Relaxed structures: FrK3Cl4

In FrK3Cl4, one K atom in 12 (site 1 of 2) was replaced by Ba or Ra. All runs used one cell of 32 atoms, in which the atoms and the lattice relaxed.

FrK3Cl4 (Cmmm), relaxed in r2SCAN:
{"group": "Cmmm", "cell": {"a": 9.302, "b": 13.087, "c": 4.593}, "sites": [["Cl", "4h", 0.2252, 0.5, 0.5], ["Cl", "4i", 0, 0.2617, 0], ["Fr", "2a", 0, 0, 0], ["K", "2b", 0, 0.5, 0], ["K", "4f", 0.25, 0.25, 0.5]]}

FrK3Cl4 (Cmmm), relaxed in PBEsol:
{"group": "Cmmm", "cell": {"a": 9.193, "b": 12.953, "c": 4.554}, "sites": [["Cl", "4h", 0.227, 0.5, 0.5], ["Cl", "4i", 0, 0.2608, 0], ["Fr", "2a", 0, 0, 0], ["K", "2b", 0, 0.5, 0], ["K", "4f", 0.25, 0.25, 0.5]]}

FrK3Cl4 (Cmmm), relaxed in r2SCAN+D3(BJ)-ATM:
{"group": "Cmmm", "cell": {"a": 9.239, "b": 12.997, "c": 4.561}, "sites": [["Cl", "4h", 0.2247, 0.5, 0.5], ["Cl", "4i", 0, 0.2619, 0], ["Fr", "2a", 0, 0, 0], ["K", "2b", 0, 0.5, 0], ["K", "4f", 0.25, 0.25, 0.5]]}

Ba substituting for K (site 1 of 2) in FrK3Cl4 (Cmmm), 1 in 12, relaxed in r2SCAN:
{"group": "Immm", "cell": {"a": 9.455, "b": 13.225, "c": 18.451}, "sites": [["Ba", "2b", 0, 0.5, 0.5], ["Cl", "4g", 0, 0.2621, 0], ["Cl", "4h", 0, 0.2669, 0.5], ["Cl", "8l", 0, 0.2625, 0.252], ["Cl", "8m", 0.2182, 0.5, 0.3773], ["Cl", "8m", 0.2256, 0.5, 0.1254], ["Fr", "2a", 0, 0, 0], ["Fr", "2c", 0, 0, 0.5], ["Fr", "4i", 0, 0, 0.2485], ["K", "2d", 0, 0.5, 0], ["K", "4j", 0, 0.5, 0.2474], ["K", "16o", 0.2442, 0.2563, 0.1272]]}

Ba substituting for K (site 1 of 2) in FrK3Cl4 (Cmmm), 1 in 12, relaxed in PBEsol:
{"group": "Immm", "cell": {"a": 9.338, "b": 13.082, "c": 18.303}, "sites": [["Ba", "2b", 0, 0.5, 0.5], ["Cl", "4g", 0, 0.2607, 0], ["Cl", "4h", 0, 0.2671, 0.5], ["Cl", "8l", 0, 0.2613, 0.252], ["Cl", "8m", 0.2194, 0.5, 0.378], ["Cl", "8m", 0.2281, 0.5, 0.1254], ["Fr", "2a", 0, 0, 0], ["Fr", "2c", 0, 0, 0.5], ["Fr", "4i", 0, 0, 0.2489], ["K", "2d", 0, 0.5, 0], ["K", "4j", 0, 0.5, 0.247], ["K", "16o", 0.2447, 0.2555, 0.1271]]}

Ba substituting for K (site 1 of 2) in FrK3Cl4 (Cmmm), 1 in 12, relaxed in r2SCAN+D3(BJ)-ATM:
{"group": "Immm", "cell": {"a": 9.392, "b": 13.134, "c": 18.326}, "sites": [["Ba", "2b", 0, 0.5, 0.5], ["Cl", "4g", 0, 0.2621, 0], ["Cl", "4h", 0, 0.2664, 0.5], ["Cl", "8l", 0, 0.2627, 0.2521], ["Cl", "8m", 0.2186, 0.5, 0.3769], ["Cl", "8m", 0.2253, 0.5, 0.1253], ["Fr", "2a", 0, 0, 0], ["Fr", "2c", 0, 0, 0.5], ["Fr", "4i", 0, 0, 0.2489], ["K", "2d", 0, 0.5, 0], ["K", "4j", 0, 0.5, 0.2472], ["K", "16o", 0.2444, 0.2559, 0.1272]]}

Ba substituting for K (site 1 of 2) in FrK3Cl4 (Cmmm), 1 in 12, relaxed in HSE06:
{"group": "Immm", "cell": {"a": 9.502, "b": 13.319, "c": 18.624}, "sites": [["Ba", "2b", 0, 0.5, 0.5], ["Cl", "4g", 0, 0.2612, 0], ["Cl", "4h", 0, 0.2678, 0.5], ["Cl", "8l", 0, 0.2611, 0.2517], ["Cl", "8m", 0.2183, 0.5, 0.3784], ["Cl", "8m", 0.2281, 0.5, 0.1255], ["Fr", "2a", 0, 0, 0], ["Fr", "2c", 0, 0, 0.5], ["Fr", "4i", 0, 0, 0.248], ["K", "2d", 0, 0.5, 0], ["K", "4j", 0, 0.5, 0.2477], ["K", "16o", 0.2441, 0.2566, 0.1272]]}

Ra substituting for K (site 1 of 2) in FrK3Cl4 (Cmmm), 1 in 12, relaxed in r2SCAN:
{"group": "Immm", "cell": {"a": 9.466, "b": 13.265, "c": 18.534}, "sites": [["Cl", "4g", 0, 0.2619, 0], ["Cl", "4h", 0, 0.2624, 0.5], ["Cl", "8l", 0, 0.2626, 0.2522], ["Cl", "8m", 0.2229, 0.5, 0.3739], ["Cl", "8m", 0.2245, 0.5, 0.1246], ["Fr", "2a", 0, 0, 0], ["Fr", "2c", 0, 0, 0.5], ["Fr", "4i", 0, 0, 0.2514], ["K", "2d", 0, 0.5, 0], ["K", "4j", 0, 0.5, 0.2466], ["K", "16o", 0.243, 0.2568, 0.1276], ["Ra", "2b", 0, 0.5, 0.5]]}

Ra substituting for K (site 1 of 2) in FrK3Cl4 (Cmmm), 1 in 12, relaxed in PBEsol:
{"group": "Immm", "cell": {"a": 9.355, "b": 13.121, "c": 18.372}, "sites": [["Cl", "4g", 0, 0.2605, 0], ["Cl", "4h", 0, 0.2626, 0.5], ["Cl", "8l", 0, 0.2613, 0.2522], ["Cl", "8m", 0.2242, 0.5, 0.3749], ["Cl", "8m", 0.227, 0.5, 0.1247], ["Fr", "2a", 0, 0, 0], ["Fr", "2c", 0, 0, 0.5], ["Fr", "4i", 0, 0, 0.2512], ["K", "2d", 0, 0.5, 0], ["K", "4j", 0, 0.5, 0.2464], ["K", "16o", 0.2435, 0.2562, 0.1276], ["Ra", "2b", 0, 0.5, 0.5]]}

Ra substituting for K (site 1 of 2) in FrK3Cl4 (Cmmm), 1 in 12, relaxed in r2SCAN+D3(BJ)-ATM:
{"group": "Immm", "cell": {"a": 9.402, "b": 13.174, "c": 18.409}, "sites": [["Cl", "4g", 0, 0.2619, 0], ["Cl", "4h", 0, 0.2619, 0.5], ["Cl", "8l", 0, 0.2628, 0.2524], ["Cl", "8m", 0.2233, 0.5, 0.3735], ["Cl", "8m", 0.2242, 0.5, 0.1245], ["Fr", "2a", 0, 0, 0], ["Fr", "2c", 0, 0, 0.5], ["Fr", "4i", 0, 0, 0.2517], ["K", "2d", 0, 0.5, 0], ["K", "4j", 0, 0.5, 0.2464], ["K", "16o", 0.2433, 0.2564, 0.1275], ["Ra", "2b", 0, 0.5, 0.5]]}

Ra substituting for K (site 1 of 2) in FrK3Cl4 (Cmmm), 1 in 12, relaxed in HSE06:
{"group": "Immm", "cell": {"a": 9.498, "b": 13.354, "c": 18.72}, "sites": [["Cl", "4g", 0, 0.2617, 0], ["Cl", "4h", 0, 0.2626, 0.5], ["Cl", "8l", 0, 0.261, 0.2518], ["Cl", "8m", 0.2224, 0.5, 0.3743], ["Cl", "8m", 0.2275, 0.5, 0.1246], ["Fr", "2a", 0, 0, 0], ["Fr", "2c", 0, 0, 0.5], ["Fr", "4i", 0, 0, 0.2508], ["K", "2d", 0, 0.5, 0], ["K", "4j", 0, 0.5, 0.2467], ["K", "16o", 0.2431, 0.2564, 0.1273], ["Ra", "2b", 0, 0.5, 0.5]]}
